Relaxed structures: Im-3m Na(100) on P4/mcc TaTe4(100)

5 cells of Na(100) on 2 of TaTe4(100), with [012] along [011]; the film is strained by +3.8% and −0.9% in the plane and −1.7% along its normal. The learned potential PET-MAD placed the film on the substrate, for up to three pairs of terminations. DFT then relaxed up to 6 Å on each side of the interface, with the rest of the substrate held and the rest of the film rigid, and the same atoms of each slab alone.

The interface (Na30Ta8Te32), relaxed in r2SCAN+rVV10:
70
Lattice="6.5517 6.8657 0 -6.5517 6.8657 0 0 0 35.84" pbc="T T F"
Te 0.626 3.436 6.607
Te -0.628 6.869 6.604
Te 5.924 6.869 6.604
Te 0.626 10.301 6.607
Te -2.089 3.438 7.713
Te -4.467 6.869 7.717
Te 2.085 6.869 7.717
Te -2.089 10.303 7.713
Ta -0.001 1.724 8.81
Ta -0.003 5.157 8.809
Ta -0.001 8.59 8.81
Ta -0.003 12.023 8.809
Te 2.152 3.44 9.682
Te -2.153 6.871 9.685
Te 4.398 6.871 9.685
Te 2.152 10.306 9.682
Te -1.028 3.436 10.912
Te -5.528 6.868 10.91
Te 1.024 6.868 10.91
Te -1.028 10.302 10.912
Te 0.861 3.439 13.192
Te -0.846 6.867 13.195
Te 5.705 6.872 13.187
Te 0.847 10.302 13.184
Te -2.049 3.446 14.365
Te -4.497 6.879 14.377
Te 2.047 6.868 14.377
Te -2.044 10.304 14.396
Ta 0.01 1.734 15.392
Ta -0.004 5.141 15.403
Ta 0.018 8.589 15.397
Ta -0.005 12.024 15.391
Te 2.155 3.456 16.21
Te -2.14 6.902 16.188
Te 4.4 6.903 16.168
Te 2.157 10.332 16.164
Te -0.822 3.378 17.723
Te -5.773 6.805 17.71
Te 0.789 6.797 17.744
Te -0.729 10.215 17.761
Na -3.169 5.243 18.463
Na 3.558 5.224 18.475
Na 3.067 8.674 18.479
Na -3.427 8.654 18.559
Na 0.646 4.693 20.017
Na -0.29 1.434 20.078
Na -0.494 8.143 20.249
Na 0.257 11.772 20.274
Na -2.628 3.835 21.54
Na 2.905 7.026 21.58
Na -3.844 7.001 22.623
Na -2.758 10.648 22.58
Na 1.145 9.639 23.223
Na 0.003 5.548 23.28
Na -1.04 1.29 23.378
Na 1.335 2.728 25.114
Na -2.596 4.101 25.114
Na 2.645 6.847 25.114
Na -1.286 8.22 25.114
Na 0.025 12.34 25.114
Na -1.285 1.358 27.132
Na 0.025 5.478 27.132
Na -3.906 6.851 27.132
Na 1.336 9.597 27.132
Na -2.595 10.97 27.132
Na 1.341 2.733 29.238
Na -2.59 4.107 29.238
Na 2.651 6.853 29.238
Na -1.28 8.226 29.238
Na 0.031 12.346 29.238

The strained slab of Im-3m Na(100) alone (Na30), relaxed in r2SCAN+rVV10:
30
Lattice="6.5517 6.8657 0 -6.5517 6.8657 0 0 0 24" pbc="T T F"
Na -1.256 1.327 6.857
Na 0.054 5.449 6.851
Na -3.88 6.815 6.859
Na 1.377 9.569 6.87
Na -2.564 10.931 6.857
Na 1.358 2.7 8.962
Na -2.562 4.075 8.964
Na 2.676 6.81 8.964
Na -1.265 8.188 8.963
Na 0.047 12.314 8.964
Na -1.258 1.324 10.981
Na 0.05 5.448 10.983
Na -3.881 6.82 10.974
Na 1.361 9.56 10.977
Na -2.566 10.931 10.985
Na 1.362 2.697 13.026
Na -2.569 4.07 13.026
Na 2.673 6.816 13.026
Na -1.258 8.189 13.026
Na 0.052 12.309 13.026
Na -1.258 1.327 15.044
Na 0.052 5.447 15.044
Na -3.878 6.82 15.044
Na 1.363 9.566 15.044
Na -2.568 10.939 15.044
Na 1.368 2.702 17.149
Na -2.563 4.076 17.149
Na 2.678 6.822 17.149
Na -1.253 8.195 17.149
Na 0.058 12.315 17.149
